Relaxed point defects in Cd3Zn2TeSe4 (Imm2)

Each is one defect in a periodic cell, named by the atoms that it adds and removes. Nearby atoms may have rearranged, and its site needn't be the most stable one. Unless it was free, the lattice is the bulk crystal's, which may come from another functional.

One interstitial Li atom (Cd24LiSe32Te8Zn16), relaxed in r2SCAN+rVV10 with the lattice free:
81
Lattice="-8.4431 -0.0021 -5.9571 -8.4431 0.0021 5.9571 0 21.5298 -17.8637" pbc="T T T"
Te -10.537 21.524 -22.054
Te -6.32 21.524 -22.054
Se -8.429 19.165 -19.081
Zn -8.429 17.152 -17.699
Se -10.543 17.035 -16.368
Se -6.315 17.035 -16.368
Li -8.429 13.053 -14.675
Zn -10.597 15.213 -14.733
Zn -6.26 15.213 -14.733
Cd -14.765 19.099 -14.712
Cd -10.546 19.106 -14.715
Cd -6.312 19.106 -14.715
Cd -2.092 19.099 -14.712
Se -12.664 15.291 -13.366
Se -8.429 15.26 -13.377
Se -4.193 15.291 -13.366
Te -8.429 10.782 -13.082
Se -8.429 19.145 -13.136
Se -12.653 19.17 -13.13
Se -4.204 19.17 -13.13
Cd -8.429 21.521 -11.947
Cd -12.621 13.202 -11.765
Cd -4.236 13.202 -11.765
Cd -8.429 8.255 -11.726
Zn -12.646 17.166 -11.743
Zn -8.429 17.176 -11.705
Zn -4.211 17.166 -11.743
Cd -8.429 13.23 -11.589
Se -10.541 17.027 -10.407
Se -6.316 17.027 -10.407
Se -10.541 8.374 -10.161
Se -6.316 8.374 -10.161
Se -14.779 13.122 -10.138
Se -10.581 13.135 -10.099
Se -6.276 13.135 -10.099
Se -2.079 13.122 -10.138
Cd -10.545 10.731 -8.967
Cd -6.312 10.731 -8.967
Cd -14.709 10.688 -8.947
Cd -2.148 10.688 -8.947
Zn -10.535 6.339 -8.784
Zn -6.323 6.339 -8.784
Zn -10.541 15.19 -8.761
Zn -6.317 15.19 -8.761
Se -12.645 6.229 -7.448
Se -8.429 6.23 -7.446
Se -4.212 6.229 -7.448
Se -8.429 15.307 -7.437
Se -8.429 2.355 -7.185
Te -8.429 10.725 -7.166
Te -12.63 10.742 -7.121
Te -4.228 10.742 -7.121
Cd -8.429 13.193 -5.893
Zn -12.65 4.376 -5.805
Zn -8.429 4.373 -5.805
Zn -4.208 4.376 -5.805
Cd -12.647 8.27 -5.783
Cd -8.429 8.28 -5.785
Cd -4.21 8.27 -5.783
Se -14.761 4.499 -4.472
Se -10.539 4.492 -4.471
Se -6.318 4.492 -4.471
Se -2.096 4.499 -4.472
Se -10.537 8.357 -4.197
Se -6.321 8.357 -4.197
Cd -14.762 2.442 -2.811
Cd -10.539 2.431 -2.816
Cd -6.318 2.431 -2.816
Cd -2.095 2.442 -2.811
Zn -10.545 6.328 -2.821
Zn -6.312 6.328 -2.821
Se -8.429 6.236 -1.492
Se -12.649 2.363 -1.231
Se -8.429 2.366 -1.232
Se -4.208 2.363 -1.231
Cd -12.648 0.007 -0.032
Cd -8.429 0.007 -0.034
Cd -4.209 0.007 -0.032
Zn -8.429 4.38 0.153
Te -10.538 0.005 1.772
Te -6.32 0.005 1.772
